Relaxed point defects in CaSnGeO5 (C2/c)

Each is one defect in a periodic cell, named by the atoms that it adds and removes. Nearby atoms may have rearranged, and its site needn't be the most stable one. Unless it was free, the lattice is the bulk crystal's, which may come from another functional.

O in place of one Sn atom (Ca10Ge10O51Sn9, charge -4), loosely relaxed in r2SCAN:
80
Lattice="6.288 4.5484 -6.664 7.2892 4.5484 6.6601 10.1829 -4.5484 -0.0029" pbc="T T T"
O 13.384 1.984 -6.089
Ge 12.358 2.931 -5.054
O 9.185 4.034 -4.866
O 7.725 3.854 -4.815
Ca 8.641 1.796 -4.723
O 11.16 1.952 -4.179
Ca 16.505 0.78 -3.866
O 18.111 2.253 -3.861
O 13.098 3.903 -3.782
Sn 15.06 4.473 -3.368
Sn 11.636 0.092 -3.32
O 5.647 3.196 -3.282
O 10.691 5.48 -3.213
O 6.733 0.486 -2.837
O 13.623 0.599 -2.842
O 12.158 -1.802 -2.518
O 8.715 2.497 -2.498
O 15.513 2.672 -2.41
Ca 10.779 3.239 -2.095
O 17.389 0.725 -1.754
Ge 11.105 6.322 -1.762
Ge 10.958 -2.815 -1.683
O 4.104 0.803 -1.739
Ge 7.457 1.657 -1.677
Ca 17.851 2.919 -1.702
O 14.322 5.32 -1.712
Ca 7.497 -1.5 -1.626
Ca 14.332 -1.478 -1.563
O 10.98 0.885 -1.637
Ge 14.283 1.685 -1.617
O 9.752 -1.775 -0.986
O 13.085 2.683 -0.81
O 20.067 2.689 -0.841
O 1.484 0.497 -0.651
O 11.616 5.004 -0.687
O 6.36 2.567 -0.605
O 18.486 4.967 -0.559
O 8.192 0.482 -0.515
O 14.87 0.593 -0.332
Sn 10.153 0.012 -0.013
Sn 16.955 0 -0.032
Sn 3.419 0.071 -0.032
Sn 13.508 4.562 -0.042
Sn 20.461 4.555 0.035
O 12.125 -0.527 0.445
O 5.355 -0.391 0.544
O 15.472 4.154 0.542
O 8.755 4.107 0.606
O 3.795 2.019 0.664
O 17.355 1.984 0.744
O 10.617 1.862 0.848
O 22.308 4.099 0.796
O 13.808 6.378 0.792
Ca 12.987 1.484 1.39
O 9.463 -0.852 1.636
O 12.832 3.676 1.638
Ge 12.887 -1.566 1.695
Ge 9.425 2.855 1.666
Ge 16.248 3.036 1.651
O 6.157 3.819 1.702
O 19.616 3.794 1.682
Ca 5.952 1.543 1.785
Ge 12.57 7.229 1.753
Ca 19.332 1.52 1.919
O 11.357 5.976 2.093
O 8.228 1.819 2.475
O 15.123 2.014 2.569
O 13.737 -0.342 2.677
O 16.985 4.103 2.847
O 10.076 3.747 3.065
Sn 15.629 0.129 3.327
Sn 12.076 4.449 3.292
O 17.625 0.753 3.625
O 10.679 0.551 3.846
O 12.575 2.661 4.239
O 6.041 2.957 4.356
Ca 8.279 3.03 4.776
O 14.927 0.801 5.029
Ge 11.42 1.598 5.056
O 10.304 2.634 5.992

O in place of one Sn atom (Ca10Ge10O51Sn9, charge -1, atomic moments summing to 0.8 μB), loosely relaxed in r2SCAN:
80
Lattice="6.288 4.5484 -6.664 7.2892 4.5484 6.6601 10.1829 -4.5484 -0.0029" pbc="T T T"
O 13.478 1.869 -5.922
Ge 12.346 2.873 -5.003
Ca 15.729 1.437 -4.775
O 9.138 3.967 -4.759
Ca 8.759 1.603 -4.631
O 11.132 1.865 -4.197
O 17.772 2.184 -4.172
O 13.07 3.952 -3.804
O 9.13 4.897 -3.757
O 5.873 3.879 -3.622
Sn 11.613 0.016 -3.356
Sn 14.993 4.553 -3.327
O 10.561 4.932 -3.082
O 6.771 0.53 -2.867
O 13.546 0.672 -2.929
O 12.102 -1.89 -2.549
O 8.774 2.458 -2.497
O 15.481 2.685 -2.49
Ca 14.486 -1.45 -1.974
Ca 17.822 3.052 -2.038
Ge 10.948 6.181 -1.751
O 10.932 0.739 -1.652
O 4.139 0.842 -1.684
Ge 7.536 1.614 -1.657
Ge 14.281 1.675 -1.667
Ge 10.94 -2.888 -1.647
O 17.965 0.791 -1.615
Ca 10.77 2.984 -1.583
O 14.294 5.339 -1.646
O 19.916 2.614 -0.946
O 9.748 -1.916 -0.797
O 6.383 2.616 -0.738
O 13.152 2.631 -0.707
O 15.054 0.476 -0.62
O 11.617 5.031 -0.603
O 18.411 4.974 -0.593
O 8.166 0.438 -0.467
O 1.474 0.511 -0.487
Sn 10.15 -0.033 0.007
Sn 3.447 0.085 -0.004
Sn 6.8 4.528 -0.036
Sn 20.351 4.504 -0.039
Sn 13.561 4.57 0.026
O 12.146 -0.444 0.448
O 22.301 3.971 0.418
O 5.361 -0.505 0.514
O 8.754 4.053 0.577
O 15.493 4.133 0.595
O 17.376 1.896 0.744
O 3.82 1.934 0.817
O 10.567 1.898 0.771
O 13.964 6.482 0.824
Ge 12.779 -1.614 1.629
Ca 6.061 1.522 1.643
Ca 12.823 1.51 1.63
Ge 16.236 2.924 1.634
O 19.648 3.731 1.65
O 6.075 3.794 1.647
O 9.38 -0.785 1.665
Ge 9.431 2.872 1.715
O 12.77 3.75 1.65
Ge 12.712 7.421 1.692
Ca 9.277 6.022 1.878
O 11.535 6.273 2.385
O 8.225 1.874 2.53
O 15.062 1.904 2.498
O 13.561 -0.519 2.819
O 16.963 3.959 2.876
O 10.119 3.895 2.989
Sn 15.523 0.019 3.295
Sn 12.1 4.51 3.338
O 17.523 0.563 3.797
O 10.63 0.669 3.803
O 5.819 2.662 4.072
O 12.552 2.674 4.219
O 14.818 0.759 4.973
Ca 8.014 3.042 5.046
Ca 14.8 3.007 5.01
Ge 11.363 1.667 5.076
O 10.26 2.681 6.055

O in place of one Sn atom (Ca10Ge10O51Sn9, charge -3, atomic moments summing to 0.9 μB), loosely relaxed in r2SCAN:
80
Lattice="6.288 4.5484 -6.664 7.2892 4.5484 6.6601 10.1829 -4.5484 -0.0029" pbc="T T T"
O 13.362 1.985 -6.08
Ge 12.342 2.926 -5.028
O 9.112 3.903 -4.911
Ca 8.656 1.597 -4.568
O 7.795 3.884 -4.645
O 11.154 1.941 -4.144
Ca 16.229 0.995 -3.983
O 18.079 2.161 -3.935
O 13.105 3.925 -3.794
Sn 11.665 0.077 -3.312
O 5.643 3.341 -3.343
O 10.639 5.357 -3.173
O 6.775 0.517 -2.86
O 13.643 0.653 -2.857
O 12.17 -1.822 -2.512
O 8.742 2.484 -2.444
O 15.493 2.718 -2.387
Ca 10.823 3.179 -1.947
O 17.286 0.739 -1.82
O 4.138 0.843 -1.777
Ca 17.858 2.899 -1.76
Ge 11.069 6.285 -1.773
Ge 10.969 -2.829 -1.67
O 14.344 5.355 -1.703
Ca 7.518 -1.525 -1.647
Ca 14.366 -1.441 -1.6
O 10.982 0.833 -1.625
Ge 7.479 1.638 -1.629
Ge 14.278 1.712 -1.586
O 9.756 -1.816 -0.947
O 20.052 2.681 -0.853
O 13.079 2.728 -0.806
O 1.492 0.497 -0.591
O 6.351 2.559 -0.612
O 18.468 4.967 -0.575
O 11.647 5.05 -0.636
O 8.18 0.439 -0.482
O 14.837 0.609 -0.306
Sn 16.96 0.006 -0.077
Sn 3.45 0.1 -0.093
Sn 10.151 -0.021 0.009
Sn 13.544 4.612 -0.028
Sn 20.439 4.557 0.016
O 12.13 -0.523 0.444
O 5.293 -0.394 0.601
O 8.76 4.103 0.556
O 15.49 4.175 0.587
O 3.794 1.991 0.675
O 17.375 1.977 0.721
O 22.32 4.127 0.735
O 10.611 1.865 0.809
O 13.885 6.456 0.829
Ca 12.989 1.485 1.395
Ge 9.431 2.866 1.638
Ge 16.263 2.999 1.643
O 12.871 3.695 1.632
Ge 12.863 -1.583 1.678
O 9.483 -0.899 1.669
O 6.165 3.835 1.671
O 19.644 3.789 1.685
Ge 12.567 7.274 1.736
Ca 5.938 1.551 1.839
Ca 19.356 1.504 1.905
O 11.391 6.005 2.094
O 8.239 1.833 2.461
O 15.128 1.995 2.564
O 13.716 -0.391 2.695
O 17.01 4.054 2.855
O 10.089 3.786 3.015
Sn 8.77 -0.045 3.292
Sn 15.622 0.106 3.308
Sn 12.099 4.461 3.275
O 17.633 0.705 3.666
O 10.679 0.592 3.82
O 12.588 2.679 4.233
O 6.004 2.887 4.26
Ca 8.259 3.052 4.747
O 14.923 0.782 5.012
Ge 11.425 1.617 5.046
O 10.317 2.684 5.967

O in place of one Sn atom (Ca10Ge10O51Sn9, charge +1, atomic moments summing to 2.5 μB), loosely relaxed in r2SCAN:
80
Lattice="6.288 4.5484 -6.664 7.2892 4.5484 6.6601 10.1829 -4.5484 -0.0029" pbc="T T T"
O 13.496 1.875 -5.905
Ge 12.346 2.875 -5.011
Ca 15.75 1.4 -4.844
Ca 8.788 1.522 -4.754
O 9.095 3.98 -4.717
O 11.119 1.891 -4.19
O 17.876 2.097 -4.192
O 13.058 3.955 -3.794
O 9.037 4.798 -3.685
O 5.926 3.897 -3.645
Sn 11.58 0.016 -3.392
Sn 14.993 4.538 -3.299
O 10.492 5.062 -3.158
O 6.797 0.53 -2.874
O 13.46 0.664 -2.851
O 12.077 -1.835 -2.51
O 15.477 2.659 -2.479
O 8.94 2.258 -2.413
Ca 14.491 -1.43 -2.009
Ca 17.776 3.051 -1.941
O 17.925 0.725 -1.654
O 10.709 0.799 -1.718
O 4.156 0.863 -1.713
O 14.279 5.352 -1.65
Ge 10.943 6.252 -1.729
Ge 10.929 -2.869 -1.634
Ge 7.519 1.529 -1.601
Ge 14.277 1.666 -1.64
Ca 10.944 3.041 -1.608
O 19.877 2.638 -0.951
O 9.744 -1.912 -0.754
O 6.421 2.628 -0.774
O 13.139 2.646 -0.712
O 15.061 0.454 -0.62
O 11.604 5.054 -0.633
O 1.477 0.514 -0.486
O 18.406 5.004 -0.547
O 8.125 0.378 -0.396
Sn 3.455 0.099 -0.063
Sn 10.116 -0.029 0.048
Sn 6.803 4.532 -0.019
Sn 20.351 4.515 -0.027
Sn 13.568 4.585 0.023
O 12.121 -0.407 0.416
O 22.299 3.971 0.427
O 5.334 -0.494 0.529
O 8.753 4.068 0.585
O 15.504 4.118 0.561
O 17.382 1.896 0.74
O 3.823 1.919 0.804
O 10.564 1.892 0.761
O 13.988 6.471 0.834
Ge 12.816 -1.569 1.576
Ge 16.228 2.908 1.621
O 19.648 3.727 1.649
O 6.082 3.78 1.649
O 12.769 3.772 1.637
O 9.497 -0.837 1.746
Ca 6.058 1.519 1.672
Ca 12.789 1.538 1.712
Ge 9.429 2.876 1.701
Ge 12.739 7.419 1.684
Ca 9.27 6.021 1.901
O 11.545 6.303 2.398
O 8.244 1.848 2.517
O 15.051 1.917 2.507
O 13.569 -0.496 2.778
O 16.943 3.969 2.852
O 10.112 3.884 2.998
Sn 15.533 0.038 3.282
Sn 12.098 4.524 3.316
O 10.635 0.65 3.84
O 17.524 0.602 3.787
O 5.827 2.687 4.075
O 12.544 2.679 4.197
Ca 8.074 3.054 4.934
O 14.797 0.742 4.964
Ca 14.813 2.972 4.965
Ge 11.374 1.678 5.088
O 10.266 2.686 6.088

Ca in place of one O atom (Ca11Ge10O49Sn10, charge +2), loosely relaxed in r2SCAN:
80
Lattice="6.288 4.5484 -6.664 7.2892 4.5484 6.6601 10.1829 -4.5484 -0.0029" pbc="T T T"
O 13.558 1.941 -5.97
Ge 12.352 2.929 -5.1
O 8.962 3.836 -5.057
Ca 14.57 0.913 -4.159
O 11.257 1.933 -4.126
O 6.391 4.277 -4.081
O 13.133 4.05 -3.986
Sn 15.061 4.462 -3.384
Sn 11.566 0.034 -3.304
Sn 8.339 4.603 -3.327
O 12.097 -1.905 -2.776
O 6.838 0.493 -2.752
O 10.247 5.013 -2.708
O 8.642 2.679 -2.604
O 15.326 2.535 -2.523
O 13.453 0.453 -2.373
O 10.797 0.79 -1.653
O 4.098 0.863 -1.719
O 17.651 0.853 -1.735
O 14.277 5.252 -1.735
Ge 7.533 1.674 -1.646
Ge 10.941 6.226 -1.624
Ge 14.261 1.704 -1.364
Ca 10.767 3.055 -1.429
Ca 17.498 3.084 -1.344
Ca 14.08 -1.49 -1.159
O 9.768 -1.893 -1.043
O 6.333 2.713 -0.847
O 19.92 2.676 -0.751
O 1.493 0.568 -0.692
O 13.018 2.701 -0.658
O 8.237 0.619 -0.377
O 18.41 5.15 -0.425
O 11.644 5.213 -0.35
O 15.076 0.656 -0.219
Sn 3.455 0 -0.068
Sn 20.384 4.588 -0.108
Sn 10.195 -0.054 0.029
Sn 6.904 4.543 -0.015
Sn 13.609 4.59 -0.004
O 5.391 -0.586 0.313
O 8.874 3.869 0.307
O 15.601 3.853 0.301
O 12.043 -1.015 0.425
O 22.409 4.139 0.458
O 14.165 6.49 0.699
O 17.553 1.889 0.827
Ca 10.381 -3.06 0.866
O 3.923 1.819 0.869
O 10.716 1.785 0.898
Ca 6.213 1.497 1.508
Ca 16.365 6.109 1.537
Ge 9.537 2.894 1.646
Ge 16.283 2.864 1.62
O 6.223 3.723 1.638
Ca 9.675 6.192 1.591
Ge 13.003 7.492 1.552
O 9.544 -1.028 1.672
O 13.02 3.842 1.717
Ca 12.902 1.568 1.796
O 20.01 4.044 1.786
Ge 12.829 -1.888 1.89
O 11.863 6.541 2.488
O 8.416 1.879 2.572
O 15.158 1.92 2.579
O 13.621 -0.497 2.685
O 10.233 4.118 2.719
O 17.002 4.098 2.666
Sn 15.544 -0.042 3.237
Sn 12.186 4.632 3.319
O 17.515 0.436 3.679
O 10.707 0.4 3.896
O 12.534 2.633 4.031
O 5.786 2.651 4.109
Ge 18.223 1.638 4.716
Ca 8.08 2.968 4.803
O 14.807 0.77 4.895
Ge 11.413 1.636 4.963
Ca 14.777 3.033 4.983
O 10.248 2.657 5.821

Ca in place of one O atom (Ca11Ge10O49Sn10, charge +4), loosely relaxed in r2SCAN:
80
Lattice="6.288 4.5484 -6.664 7.2892 4.5484 6.6601 10.1829 -4.5484 -0.0029" pbc="T T T"
O 13.536 1.892 -5.948
Ca 15.88 1.501 -5.27
Ge 12.283 2.741 -5.029
O 8.887 3.799 -4.993
Ca 8.872 1.521 -4.865
O 11.118 1.713 -4.225
O 17.902 1.903 -4.07
O 6.176 3.953 -3.849
O 13.151 3.416 -3.558
Sn 11.588 -0.081 -3.309
Sn 8.163 4.543 -3.331
O 6.861 0.543 -2.893
O 10.087 5.033 -2.719
O 12.14 -1.956 -2.599
O 8.663 2.686 -2.504
O 15.533 2.733 -2.547
O 13.601 0.502 -2.442
Ge 13.867 2.237 -2.36
Ca 4.373 2.945 -2.236
Ge 10.931 -2.93 -1.74
O 17.432 0.742 -1.706
O 10.914 0.824 -1.68
Ge 7.532 1.622 -1.669
O 14.283 5.256 -1.718
Ge 10.927 6.203 -1.699
Ca 7.572 -1.496 -1.552
O 4.227 0.792 -1.618
Ca 17.643 3.013 -1.528
Ca 10.722 3.102 -1.382
O 9.819 -1.906 -0.798
O 19.939 2.638 -0.791
O 6.394 2.669 -0.768
O 13.258 2.591 -0.732
O 1.418 0.526 -0.518
O 8.242 0.548 -0.462
O 11.708 5.124 -0.523
O 18.428 5.021 -0.413
Sn 3.376 0.038 0.023
Sn 10.21 0.01 -0.025
Sn 7.155 4.452 0.038
Sn 13.617 4.511 0.042
Sn 20.412 4.517 -0.04
Ca 14.132 0.589 0.178
O 22.403 3.946 0.297
O 9.016 4.006 0.489
O 15.601 4.041 0.502
O 12.173 -0.476 0.562
O 5.367 -0.466 0.706
O 17.451 1.874 0.748
O 14.072 6.411 0.727
O 3.803 1.903 0.831
O 10.67 1.858 0.859
O 15.947 -0.575 1.344
Ca 6.018 1.628 1.54
Ge 12.875 7.41 1.538
O 9.471 -0.759 1.647
Ge 16.244 2.857 1.647
Ge 12.8 -1.703 1.719
O 12.833 3.681 1.692
Ca 9.532 6.116 1.724
Ge 9.548 2.866 1.77
O 19.892 3.825 1.763
O 14.952 1.755 2.2
Ca 12.462 1.509 2.363
O 11.741 6.358 2.431
O 8.242 1.9 2.478
O 13.577 -0.517 2.777
O 16.938 3.799 2.963
O 10.206 3.946 2.982
Sn 15.521 -0.001 3.283
Sn 8.907 0.099 3.319
Sn 12.192 4.521 3.367
O 17.477 0.525 3.711
O 10.802 0.687 3.838
O 5.749 2.614 3.935
O 12.624 2.705 4.347
O 14.792 0.799 4.927
Ca 7.95 2.994 5.098
Ge 11.432 1.686 5.196
O 10.228 2.662 5.994

Ca in place of one O atom (Ca11Ge10O49Sn10, charge -2), loosely relaxed in r2SCAN:
80
Lattice="6.288 4.5484 -6.664 7.2892 4.5484 6.6601 10.1829 -4.5484 -0.0029" pbc="T T T"
O 13.628 1.759 -5.965
Ca 15.946 1.371 -5.681
Ge 12.452 2.795 -5.124
O 9.257 3.676 -5.026
Ca 9.067 1.475 -4.938
O 11.295 1.887 -4.153
O 13.193 3.997 -4.044
O 16.049 -0.264 -3.893
Sn 11.691 0.066 -3.29
Sn 15.005 4.522 -3.295
Sn 8.719 4.309 -3.204
Ca 16.925 1.505 -2.873
O 6.821 0.33 -2.747
O 13.595 0.598 -2.689
O 12.164 -1.891 -2.603
O 8.864 2.231 -2.589
O 10.625 4.847 -2.643
O 15.323 2.802 -2.12
Ge 10.982 -2.894 -1.785
O 18.96 2.13 -1.804
Ca 14.393 -1.489 -1.688
O 4.09 0.8 -1.701
O 10.988 0.811 -1.575
Ge 7.583 1.481 -1.634
O 14.193 5.365 -1.646
Ge 10.591 6.384 -1.597
Ca 7.382 -1.613 -1.511
Ge 14.06 1.728 -1.428
Ca 10.716 3.052 -1.196
O 9.79 -1.871 -0.934
O 6.385 2.462 -0.807
Ca 17.387 3.426 -0.811
O 12.907 2.86 -0.74
O 1.436 0.568 -0.525
O 8.273 0.444 -0.35
O 18.391 5.367 -0.318
Sn 20.478 4.275 -0.156
O 11.474 5.471 -0.204
Sn 17.016 0.05 -0.139
O 14.663 0.745 -0.114
Sn 3.434 0.004 -0.037
Sn 10.236 -0.062 0.058
Sn 13.452 4.713 0.052
O 22.584 3.84 0.218
O 5.458 -0.672 0.297
O 12.208 -0.551 0.334
O 8.901 3.873 0.383
O 15.535 4.026 0.602
O 3.982 1.903 0.711
O 10.665 1.782 0.981
O 17.512 2.013 1.043
O 14.119 6.444 1.01
Ge 12.939 -1.637 1.527
Ca 6.143 1.503 1.606
Ca 12.979 1.519 1.569
O 6.221 3.79 1.598
Ge 9.48 2.881 1.732
O 12.837 3.786 1.669
O 19.767 3.82 1.716
Ca 9.559 6.082 1.72
Ge 12.842 7.496 1.693
O 9.609 -0.936 1.79
Ge 16.245 2.94 1.853
O 11.741 -2.792 1.989
O 8.319 1.887 2.617
O 11.755 6.461 2.636
O 13.62 -0.465 2.654
O 15.065 1.944 2.657
O 10.183 4.065 2.83
O 17.002 4.088 2.956
Sn 15.557 -0.02 3.237
Sn 12.154 4.529 3.35
O 17.549 0.505 3.753
O 12.51 2.586 4.028
O 5.612 2.651 4.04
O 10.627 0.403 4.051
O 14.933 0.776 4.943
Ge 11.345 1.71 5.013
Ca 7.784 3.064 5.107
O 10.118 2.763 5.715

Ca in place of one O atom (Ca11Ge10O49Sn10, charge +3, atomic moments summing to 0.6 μB), relaxed in r2SCAN:
80
Lattice="6.288 4.5484 -6.664 7.2892 4.5484 6.6601 10.1829 -4.5484 -0.0029" pbc="T T T"
O 13.543 1.892 -5.938
Ca 15.885 1.504 -5.26
Ge 12.282 2.748 -5.039
O 8.929 3.756 -5.024
Ca 8.86 1.494 -4.847
O 11.12 1.714 -4.237
O 17.913 1.85 -4.177
O 6.226 3.948 -3.807
O 13.168 3.431 -3.585
Sn 8.254 4.531 -3.371
Sn 11.59 -0.081 -3.317
O 6.854 0.523 -2.912
O 10.235 5.019 -2.831
O 12.145 -1.943 -2.583
O 13.589 0.518 -2.548
O 8.684 2.64 -2.548
O 15.54 2.733 -2.534
Ge 13.864 2.239 -2.384
Ca 4.377 2.957 -2.171
Ge 10.945 -2.931 -1.734
O 10.946 0.818 -1.668
O 17.834 0.809 -1.713
Ge 7.54 1.604 -1.686
O 14.266 5.253 -1.707
Ge 10.936 6.181 -1.697
Ca 7.598 -1.499 -1.609
O 4.195 0.777 -1.647
Ca 17.71 3.028 -1.564
Ca 10.695 3.088 -1.369
O 9.846 -1.9 -0.778
O 6.376 2.587 -0.784
O 13.206 2.618 -0.784
O 19.973 2.638 -0.782
O 1.425 0.518 -0.514
O 8.265 0.509 -0.502
O 11.656 5.106 -0.473
O 18.438 5.032 -0.41
Sn 6.913 4.525 -0.087
Sn 3.385 0.038 0.006
Sn 10.22 0.018 -0.019
Sn 13.588 4.51 0.041
Sn 20.422 4.518 -0.022
Ca 14.157 0.705 0.21
O 22.412 3.969 0.355
O 8.794 3.988 0.481
O 15.555 4.044 0.537
O 12.21 -0.401 0.625
O 5.376 -0.468 0.677
O 14.051 6.41 0.742
O 3.806 1.92 0.798
O 10.605 1.893 0.846
O 17.455 1.93 0.769
O 15.923 -0.653 1.468
Ca 6.02 1.621 1.563
Ca 9.507 6.08 1.636
Ge 12.883 7.421 1.586
Ge 12.829 -1.687 1.728
O 9.505 -0.749 1.663
Ge 9.44 2.899 1.725
Ge 16.238 2.864 1.669
O 12.82 3.655 1.682
O 19.849 3.798 1.743
O 14.945 1.762 2.252
Ca 12.407 1.489 2.357
O 8.222 1.876 2.51
O 11.73 6.374 2.452
O 13.514 -0.59 2.943
O 10.181 3.967 2.909
O 16.916 3.828 2.987
Sn 15.513 -0.021 3.327
Sn 8.911 0.102 3.332
Sn 12.169 4.519 3.342
O 17.473 0.529 3.743
O 10.8 0.675 3.86
O 5.792 2.622 4.024
O 12.619 2.705 4.329
O 14.813 0.805 4.963
Ca 7.944 2.999 5.11
Ge 11.441 1.692 5.198
O 10.221 2.667 5.963

Ca in place of one O atom (Ca11Ge10O49Sn10, charge -1, atomic moments summing to 0.8 μB), loosely relaxed in r2SCAN:
80
Lattice="6.288 4.5484 -6.664 7.2892 4.5484 6.6601 10.1829 -4.5484 -0.0029" pbc="T T T"
O 13.637 1.759 -5.971
Ge 12.459 2.792 -5.126
O 9.188 3.71 -5.009
Ca 9.015 1.497 -4.873
O 18.088 1.684 -4.536
O 11.286 1.876 -4.177
O 13.201 3.99 -4.048
O 6.126 4.179 -3.922
Sn 11.705 0.061 -3.32
Sn 15.01 4.526 -3.303
Sn 8.766 4.494 -3.248
Ca 16.709 1.467 -2.877
O 6.84 0.388 -2.764
O 13.644 0.605 -2.744
O 10.646 4.881 -2.67
O 12.172 -1.88 -2.612
O 8.777 2.427 -2.556
O 15.284 2.841 -2.067
O 18.917 1.922 -1.861
Ge 10.99 -2.885 -1.798
O 4.083 0.793 -1.693
O 14.175 5.362 -1.666
Ca 14.335 -1.504 -1.587
O 11.011 0.812 -1.592
Ge 7.557 1.537 -1.621
Ge 10.603 6.413 -1.57
Ca 7.408 -1.588 -1.542
Ge 14.021 1.722 -1.43
Ca 10.697 3.07 -1.216
O 9.791 -1.861 -0.952
O 6.343 2.464 -0.762
Ca 17.39 3.412 -0.846
O 12.877 2.842 -0.722
O 1.429 0.598 -0.505
O 8.287 0.476 -0.378
O 18.441 5.334 -0.362
Sn 20.457 4.313 -0.164
O 11.466 5.459 -0.205
Sn 17.008 0.035 -0.136
O 14.639 0.704 -0.146
Sn 10.237 -0.057 0.047
Sn 3.437 -0.01 -0.032
Sn 13.466 4.692 0.035
O 5.441 -0.671 0.315
O 22.524 3.848 0.262
O 12.184 -0.623 0.357
O 8.885 3.875 0.389
O 15.552 4.035 0.596
O 3.966 1.884 0.747
Ca 9.7 -3.188 0.931
O 14.117 6.436 0.947
O 10.667 1.776 0.971
O 17.504 1.999 1.007
Ge 12.938 -1.655 1.577
Ca 6.141 1.502 1.624
Ca 12.976 1.526 1.587
O 6.202 3.795 1.6
Ge 9.483 2.876 1.727
O 12.863 3.799 1.678
O 19.764 3.798 1.677
Ca 9.564 6.06 1.715
Ge 12.856 7.453 1.678
O 9.629 -0.966 1.792
Ge 16.256 2.941 1.838
O 8.323 1.883 2.61
O 13.607 -0.467 2.69
O 15.078 1.943 2.65
O 11.754 6.478 2.653
O 10.199 4.056 2.825
O 17.01 4.089 2.95
Sn 15.568 -0.015 3.244
Sn 12.164 4.545 3.352
O 17.57 0.503 3.746
O 10.632 0.41 4.046
O 12.53 2.604 4.036
O 5.625 2.661 4.054
O 14.963 0.783 4.955
Ge 11.363 1.712 5.005
Ca 7.798 3.053 5.108
O 10.137 2.742 5.748

Ca in place of one Ge atom (Ca11Ge9O50Sn10, charge -2), loosely relaxed in r2SCAN:
80
Lattice="6.288 4.5484 -6.664 7.2892 4.5484 6.6601 10.1829 -4.5484 -0.0029" pbc="T T T"
O 13.499 1.906 -5.93
Ge 12.35 2.886 -5.001
O 8.975 3.768 -4.965
Ca 8.923 1.505 -4.934
Ca 15.631 1.547 -4.781
O 11.168 1.838 -4.216
O 18.034 1.895 -4.101
O 6.306 4.001 -3.807
O 13.114 3.96 -3.82
Sn 11.696 -0.049 -3.409
Sn 8.252 4.547 -3.3
O 13.654 0.273 -3.198
O 6.805 0.599 -2.903
O 10.224 5.006 -2.754
O 15.73 2.803 -2.721
O 12.072 -1.969 -2.608
O 8.684 2.644 -2.539
Ca 17.734 3.055 -1.798
Ge 10.931 -2.93 -1.672
Ca 14.297 -1.465 -1.712
O 11.023 0.774 -1.703
Ge 7.505 1.648 -1.673
Ca 14.226 1.708 -1.711
O 14.284 5.313 -1.659
O 4.086 0.81 -1.639
O 17.663 0.757 -1.648
Ge 10.896 6.211 -1.645
Ca 10.783 3.037 -1.429
O 9.745 -1.898 -0.876
O 19.876 2.705 -0.905
O 6.345 2.585 -0.746
O 8.254 0.483 -0.581
O 12.84 2.843 -0.593
O 18.374 5.07 -0.564
O 1.454 0.536 -0.454
O 14.943 0.295 -0.254
O 11.534 5.288 -0.282
Sn 10.206 -0.031 -0.083
Sn 3.403 0.005 0.031
Sn 16.889 -0.035 0.022
Sn 13.517 4.587 0.043
Sn 20.33 4.564 -0.027
O 12.147 -0.603 0.419
O 8.753 3.955 0.436
O 5.35 -0.496 0.535
O 15.51 4.022 0.525
O 22.286 4.034 0.506
O 17.413 1.846 0.81
O 10.59 1.872 0.764
O 14.01 6.487 0.785
O 3.883 1.86 0.861
Ca 12.955 1.532 1.416
O 19.443 3.683 1.493
Ca 9.531 6.021 1.508
Ge 12.876 -1.649 1.639
O 9.443 -0.738 1.57
Ca 6.084 1.48 1.721
Ge 9.449 2.88 1.672
Ge 16.279 2.899 1.659
Ge 12.828 7.47 1.678
O 6.237 3.702 1.776
O 12.881 3.793 1.767
O 8.286 1.888 2.559
O 15.114 1.898 2.561
O 11.674 6.463 2.56
O 13.577 -0.494 2.781
O 10.163 4.019 2.826
O 16.957 4.005 2.871
Sn 8.806 0.02 3.316
Sn 15.535 -0.019 3.32
Sn 12.116 4.579 3.376
O 10.738 0.737 3.69
O 17.476 0.45 3.896
O 5.781 2.613 4.113
O 12.625 2.782 4.288
Ca 14.878 3.025 4.87
O 14.788 0.764 4.97
Ge 11.418 1.711 4.988
Ca 8.001 3.008 5.04
O 10.23 2.666 5.902
